Relaxed structures from a DFT study of CH2CC adsorbed on Ni-terminated δ-Ni2Si(100) (axes b < a < c)

They can include metastable forms and reference structures, such as a clean host or a free molecule. Learned potentials proposed many of the starting structures, and made any amorphous part.

A slab (C3H2Ni48Si24), relaxed in rev-vdW-DF2 with the first 32 atoms held:
77
Lattice="10.2355 0 0 -0.551 10.2207 0 0 0 22.5" pbc="T T F"
Ni 0.311 1.679 6
Ni 7.85 4.234 6
Ni 5.154 6.789 6
Ni 2.457 9.344 6
Ni 4.737 0.949 6.646
Ni 2.041 3.504 6.646
Ni 9.58 6.059 6.646
Ni 6.883 8.614 6.646
Si 9.008 0.055 6.872
Si 6.311 2.61 6.872
Si 3.615 5.165 6.872
Si 0.918 7.72 6.872
Si 2.542 1.332 7.232
Si -0.155 3.887 7.232
Si 7.384 6.443 7.232
Si 4.687 8.998 7.232
Ni 8.507 2.226 7.459
Ni 5.81 4.782 7.459
Ni 3.114 7.337 7.459
Ni 0.417 9.892 7.459
Ni 6.777 0.401 8.104
Ni 4.081 2.956 8.104
Ni 1.384 5.511 8.104
Ni 8.923 8.067 8.104
Ni 0.762 2.154 8.508
Ni 8.3 4.709 8.508
Ni 5.604 7.264 8.508
Ni 2.907 9.819 8.508
Ni 9.268 0.329 9.154
Ni 6.571 2.884 9.154
Ni 3.874 5.439 9.154
Ni 1.178 7.994 9.154
Si 5 1.221 9.342
Si 9.825 6.334 9.317
Si 2.304 3.776 9.357
Si 7.144 8.882 9.387
Si 8.733 2.458 9.787
Si 6.023 5.017 9.78
Si 3.352 7.569 9.791
Si 0.651 10.137 9.773
Ni 2.779 1.58 9.926
Ni 0.077 4.139 9.912
Ni 4.928 9.247 9.925
Ni 7.62 6.68 9.969
Ni 7.213 0.825 10.544
Ni 4.481 3.376 10.529
Ni 9.329 8.537 10.545
Ni 1.78 5.942 10.571
Ni 0.373 1.743 11.011
Ni 7.842 4.241 11.036
Ni 5.21 6.855 11.044
Ni 2.533 9.399 11.026
Ni 4.744 0.943 11.571
Ni 2.022 3.522 11.605
Ni 9.555 5.997 11.555
Ni 6.917 8.543 11.643
Si 0.959 7.745 11.965
Ni 8.501 2.178 12.219
Si -0.155 3.818 12.21
Ni 5.693 4.74 12.19
Ni 3.137 7.313 12.234
Ni 0.426 9.936 12.204
Si 2.56 1.345 12.255
Si 6.271 2.56 12.281
Si 7.278 6.339 12.296
Si 4.708 8.997 12.262
Si 8.403 10.193 12.294
Si 3.479 5.091 12.423
Ni 6.754 0.376 12.906
Ni 4.062 2.916 12.915
Ni 1.287 5.564 13.009
Ni 9.148 8.094 12.964
C 8.637 6.311 13.488
C 9.774 6.576 14.133
C 0.633 6.133 14.88
H 1.322 6.875 15.286
H 0.499 5.228 15.484

A slab (C3H2Ni48Si24), relaxed in rev-vdW-DF2 with the first 32 atoms held:
77
Lattice="10.2355 0 0 -0.551 10.2207 0 0 0 22.5" pbc="T T F"
Ni 0.311 1.679 6
Ni 7.85 4.234 6
Ni 5.154 6.789 6
Ni 2.457 9.344 6
Ni 4.737 0.949 6.646
Ni 2.041 3.504 6.646
Ni 9.58 6.059 6.646
Ni 6.883 8.614 6.646
Si 9.008 0.055 6.872
Si 6.311 2.61 6.872
Si 3.615 5.165 6.872
Si 0.918 7.72 6.872
Si 2.542 1.332 7.232
Si -0.155 3.887 7.232
Si 7.384 6.443 7.232
Si 4.687 8.998 7.232
Ni 8.507 2.226 7.459
Ni 5.81 4.782 7.459
Ni 3.114 7.337 7.459
Ni 0.417 9.892 7.459
Ni 6.777 0.401 8.104
Ni 4.081 2.956 8.104
Ni 1.384 5.511 8.104
Ni 8.923 8.067 8.104
Ni 0.762 2.154 8.508
Ni 8.3 4.709 8.508
Ni 5.604 7.264 8.508
Ni 2.907 9.819 8.508
Ni 9.268 0.329 9.154
Ni 6.571 2.884 9.154
Ni 3.874 5.439 9.154
Ni 1.178 7.994 9.154
Si 2.286 3.779 9.316
Si 7.146 8.887 9.342
Si 5 1.22 9.356
Si 9.841 6.327 9.387
Si 8.72 2.462 9.78
Si 6.049 5.014 9.791
Si 3.347 7.582 9.772
Si 0.643 10.124 9.787
Ni 2.774 1.584 9.911
Ni 7.624 6.693 9.925
Ni 4.925 9.245 9.925
Ni 0.082 4.125 9.968
Ni 7.177 0.82 10.528
Ni 1.79 5.982 10.545
Ni 9.358 8.49 10.544
Ni 4.477 3.386 10.571
Ni 0.303 1.686 11.036
Ni 7.908 4.301 11.043
Ni 5.23 6.844 11.026
Ni 2.518 9.408 11.011
Ni 4.718 0.967 11.604
Ni 2.015 3.443 11.553
Ni 9.615 5.988 11.644
Ni 6.889 8.608 11.572
Si 3.656 5.19 11.964
Si 2.541 1.264 12.209
Ni 8.388 2.186 12.188
Ni 5.835 4.758 12.233
Ni 3.123 7.381 12.203
Ni 0.411 9.843 12.219
Si 8.967 0.005 12.281
Si 9.975 3.783 12.295
Si 7.406 6.442 12.262
Si 0.865 7.638 12.294
Si 4.705 9.011 12.254
Si 6.174 2.536 12.422
Ni 6.758 0.361 12.913
Ni 8.9 8.042 12.906
Ni 3.982 3.009 13.008
Ni 1.609 5.537 12.963
C 1.098 3.755 13.49
C 2.233 4.02 14.136
C 3.332 3.58 14.878
H 4.02 4.325 15.282
H 3.202 2.674 15.481

A slab (C3H2Ni48Si24), relaxed in rev-vdW-DF2 with the first 32 atoms held:
77
Lattice="10.2355 0 0 -0.551 10.2207 0 0 0 22.5" pbc="T T F"
Ni 0.311 1.679 6
Ni 7.85 4.234 6
Ni 5.154 6.789 6
Ni 2.457 9.344 6
Ni 4.737 0.949 6.646
Ni 2.041 3.504 6.646
Ni 9.58 6.059 6.646
Ni 6.883 8.614 6.646
Si 9.008 0.055 6.872
Si 6.311 2.61 6.872
Si 3.615 5.165 6.872
Si 0.918 7.72 6.872
Si 2.542 1.332 7.232
Si -0.155 3.887 7.232
Si 7.384 6.443 7.232
Si 4.687 8.998 7.232
Ni 8.507 2.226 7.459
Ni 5.81 4.782 7.459
Ni 3.114 7.337 7.459
Ni 0.417 9.892 7.459
Ni 6.777 0.401 8.104
Ni 4.081 2.956 8.104
Ni 1.384 5.511 8.104
Ni 8.923 8.067 8.104
Ni 0.762 2.154 8.508
Ni 8.3 4.709 8.508
Ni 5.604 7.264 8.508
Ni 2.907 9.819 8.508
Ni 9.268 0.329 9.154
Ni 6.571 2.884 9.154
Ni 3.874 5.439 9.154
Ni 1.178 7.994 9.154
Si 2.289 3.762 9.253
Si 9.828 6.338 9.335
Si 5.006 1.211 9.367
Si 7.14 8.89 9.357
Si 3.365 7.607 9.717
Si 8.735 2.464 9.789
Si 6.054 5.022 9.77
Si 0.656 10.133 9.803
Ni 2.779 1.572 9.921
Ni 0.088 4.152 9.897
Ni 7.624 6.692 9.95
Ni 4.927 9.245 9.954
Ni 7.191 0.838 10.544
Ni 9.334 8.526 10.537
Ni 4.544 3.331 10.58
Ni 1.821 6.047 10.571
Ni 7.937 4.288 11.018
Ni 5.147 6.848 11.037
Ni 0.339 1.739 11.072
Ni 2.504 9.227 11.126
Ni 2.01 3.542 11.455
Ni 4.661 0.92 11.608
Ni 9.61 6.035 11.585
Ni 6.861 8.586 11.591
Si 3.648 5.173 11.769
Si 2.49 1.34 12.227
Ni 8.432 2.207 12.219
Si -0.201 3.852 12.231
Ni 5.848 4.743 12.171
Si 0.874 7.675 12.181
Ni 0.38 9.887 12.232
Si 6.174 2.506 12.306
Si 7.398 6.438 12.282
Si 4.655 8.966 12.291
Si 8.377 10.214 12.286
Ni 3.119 7.266 12.617
Ni 6.722 0.354 12.901
Ni 8.913 8.037 12.896
Ni 3.9 3.004 12.988
Ni 1.345 5.39 12.984
C 3.106 5.821 13.771
C 2.867 4.59 14.208
C 3.14 3.377 14.846
H 2.305 2.727 15.113
H 3.991 3.35 15.539

A slab (C3H2Ni48Si24), relaxed in rev-vdW-DF2 with the first 32 atoms held:
77
Lattice="10.2355 0 0 -0.551 10.2207 0 0 0 22.5" pbc="T T F"
Ni 0.311 1.679 6
Ni 7.85 4.234 6
Ni 5.154 6.789 6
Ni 2.457 9.344 6
Ni 4.737 0.949 6.646
Ni 2.041 3.504 6.646
Ni 9.58 6.059 6.646
Ni 6.883 8.614 6.646
Si 9.008 0.055 6.872
Si 6.311 2.61 6.872
Si 3.615 5.165 6.872
Si 0.918 7.72 6.872
Si 2.542 1.332 7.232
Si -0.155 3.887 7.232
Si 7.384 6.443 7.232
Si 4.687 8.998 7.232
Ni 8.507 2.226 7.459
Ni 5.81 4.782 7.459
Ni 3.114 7.337 7.459
Ni 0.417 9.892 7.459
Ni 6.777 0.401 8.104
Ni 4.081 2.956 8.104
Ni 1.384 5.511 8.104
Ni 8.923 8.067 8.104
Ni 0.762 2.154 8.508
Ni 8.3 4.709 8.508
Ni 5.604 7.264 8.508
Ni 2.907 9.819 8.508
Ni 9.268 0.329 9.154
Ni 6.571 2.884 9.154
Ni 3.874 5.439 9.154
Ni 1.178 7.994 9.154
Si 2.298 3.772 9.285
Si 9.832 6.343 9.341
Si 7.139 8.888 9.349
Si 5.001 1.216 9.351
Si 8.732 2.463 9.793
Si 6.04 5.021 9.774
Si 3.336 7.577 9.773
Si 0.64 10.129 9.79
Ni 2.775 1.579 9.914
Ni 0.077 4.141 9.887
Ni 7.618 6.689 9.937
Ni 4.915 9.245 9.944
Ni 7.197 0.843 10.541
Ni 9.34 8.512 10.541
Ni 4.514 3.377 10.551
Ni 1.766 5.96 10.592
Ni 7.894 4.282 11.036
Ni 5.202 6.835 11.046
Ni 2.494 9.393 11.037
Ni 0.346 1.709 11.077
Ni 2.01 3.498 11.49
Ni 4.698 0.954 11.593
Ni 9.574 6.037 11.584
Ni 6.865 8.605 11.581
Si 3.598 5.135 11.987
Si 2.516 1.298 12.226
Ni 8.453 2.201 12.239
Si -0.208 3.852 12.168
Ni 5.81 4.75 12.212
Ni 3.092 7.333 12.192
Ni 0.389 9.851 12.242
Si 6.214 2.529 12.277
Si 7.37 6.44 12.263
Si 0.849 7.638 12.267
Si 4.675 9 12.273
Si 8.387 10.213 12.292
Ni 6.738 0.365 12.916
Ni 8.883 8.038 12.908
Ni 3.951 2.967 12.968
Ni 1.344 5.423 13.006
C 2.883 3.909 14.103
C 2.017 4.634 14.7
C 1.027 5.545 15.04
H 0.043 5.18 15.348
H 1.314 6.516 15.456

A slab (C3H2Ni48Si24), relaxed in rev-vdW-DF2 with the first 32 atoms held:
77
Lattice="10.2355 0 0 -0.551 10.2207 0 0 0 22.5" pbc="T T F"
Ni 0.311 1.679 6
Ni 7.85 4.234 6
Ni 5.154 6.789 6
Ni 2.457 9.344 6
Ni 4.737 0.949 6.646
Ni 2.041 3.504 6.646
Ni 9.58 6.059 6.646
Ni 6.883 8.614 6.646
Si 9.008 0.055 6.872
Si 6.311 2.61 6.872
Si 3.615 5.165 6.872
Si 0.918 7.72 6.872
Si 2.542 1.332 7.232
Si -0.155 3.887 7.232
Si 7.384 6.443 7.232
Si 4.687 8.998 7.232
Ni 8.507 2.226 7.459
Ni 5.81 4.782 7.459
Ni 3.114 7.337 7.459
Ni 0.417 9.892 7.459
Ni 6.777 0.401 8.104
Ni 4.081 2.956 8.104
Ni 1.384 5.511 8.104
Ni 8.923 8.067 8.104
Ni 0.762 2.154 8.508
Ni 8.3 4.709 8.508
Ni 5.604 7.264 8.508
Ni 2.907 9.819 8.508
Ni 9.268 0.329 9.154
Ni 6.571 2.884 9.154
Ni 3.874 5.439 9.154
Ni 1.178 7.994 9.154
Si 9.846 6.325 9.328
Si 4.979 1.224 9.368
Si 2.307 3.773 9.358
Si 7.134 8.884 9.358
Si 0.673 10.157 9.713
Si 8.738 2.489 9.754
Si 6.036 5.032 9.785
Si 3.346 7.579 9.802
Ni 0.088 4.134 9.941
Ni 7.644 6.72 9.916
Ni 2.777 1.578 9.968
Ni 4.926 9.236 9.95
Ni 7.123 0.892 10.54
Ni 4.499 3.399 10.54
Ni 1.825 5.936 10.536
Ni 9.462 8.546 10.624
Ni 0.379 1.693 11.043
Ni 7.891 4.324 10.992
Ni 5.238 6.838 11.071
Ni 2.348 9.357 11.09
Ni 4.685 0.861 11.616
Ni 2.021 3.476 11.592
Ni 9.59 6.031 11.562
Ni 6.961 8.58 11.642
Si 9.028 0.162 11.683
Ni 8.437 2.287 12.148
Ni 5.787 4.704 12.228
Si 7.383 6.336 12.22
Ni 3.117 7.278 12.218
Si 0.895 7.644 12.232
Si 2.487 1.287 12.304
Si 6.186 2.474 12.292
Si -0.147 3.868 12.284
Si 3.557 5.072 12.299
Si 4.655 8.949 12.255
Ni 0.355 9.865 12.62
Ni 6.79 0.28 12.938
Ni 4.016 2.891 12.911
Ni 1.361 5.474 12.916
Ni 8.921 7.864 13.022
C 7.771 9.54 13.451
C 9.021 9.543 13.994
C 0.386 0.045 14.578
H 0.233 1.109 14.795
H 0.545 9.742 15.223
